Relaxed crystal structures

Cs2TlF6 (Fm-3m), relaxed in r2SCAN:
{"group": "Fm-3m", "cell": {"a": 9.169}, "sites": [["Cs", "8c", 0.25, 0.25, 0.25], ["Tl", "4a", 0, 0, 0], ["F", "24e", 0.2304, 0, 0]]}

Cs2AgF6 (I4/mmm), relaxed in r2SCAN:
{"group": "I4/mmm", "cell": {"a": 6.537, "c": 8.684}, "sites": [["Cs", "4d", 0, 0.5, 0.25], ["Ag", "2a", 0, 0, 0], ["F", "4e", 0, 0, 0.2185], ["F", "8h", 0.2189, 0.2189, 0]]}

Cs2CrF6 (I4/mmm), relaxed in r2SCAN:
{"group": "I4/mmm", "cell": {"a": 6.238, "c": 9.253}, "sites": [["Cs", "4d", 0, 0.5, 0.25], ["Cr", "2a", 0, 0, 0], ["F", "4e", 0, 0, 0.2017], ["F", "8h", 0.2054, 0.2054, 0]]}

Tl2VF6 (I4/mmm), relaxed in r2SCAN:
{"group": "I4/mmm", "cell": {"a": 6.197, "c": 8.056}, "sites": [["Tl", "4d", 0, 0.5, 0.25], ["V", "2a", 0, 0, 0], ["F", "4e", 0, 0, 0.2237], ["F", "8h", 0.2136, 0.2136, 0]]}

Rb2VF6 (I4/mmm), relaxed in r2SCAN:
{"group": "I4/mmm", "cell": {"a": 6.153, "c": 8.186}, "sites": [["Rb", "4d", 0, 0.5, 0.25], ["V", "2a", 0, 0, 0], ["F", "4e", 0, 0, 0.2207], ["F", "8h", 0.2145, 0.2145, 0]]}

CsF (Fm-3m), no spin, relaxed in r2SCAN:
{"group": "Fm-3m", "cell": {"a": 6.014}, "sites": [["Cs", "4a", 0, 0, 0], ["F", "4b", 0.5, 0.5, 0.5]]}

RbF (Fm-3m), no spin, relaxed in r2SCAN:
{"group": "Fm-3m", "cell": {"a": 5.64}, "sites": [["Rb", "4a", 0, 0, 0], ["F", "4b", 0.5, 0.5, 0.5]]}
